Relaxed surfaces of C3Be2W2 (R-3m)

Miller indices refer to the conventional cell with roughly a = 3.0 Å, c = 72.7 Å. A slab's termination, or an adsorbate's site, needn't be the most stable one. Unless it was free, the lattice is the bulk crystal's, which may come from another functional.

A (0001) slab (6 Be, 9 C and 6 W atoms), relaxed in r2SCAN with the first 12 atoms held:
21
Lattice="2.959 0 0 -1.4795 2.5626 0 0 0 37.6566" pbc="T T F"
W 0 0 11.87
C 1.479 0.854 13.273
W 0 0 14.679
C 1.479 0.854 16.084
W 0 0 17.489
C 1.479 0.854 18.885
Be 0 1.708 19.443
Be 1.479 0.854 20.76
C 0 1.708 21.318
W 0 0 22.713
C 0 1.708 24.118
W 0 0 25.524
Be 0 0 7.464
C 0 1.708 7.964
Be 1.479 0.854 8.591
Be 0 1.708 9.914
C 1.479 0.854 10.467
C 0 1.708 26.922
W 0 0 28.332
C 0 1.708 29.749
Be 1.479 0.854 30.204
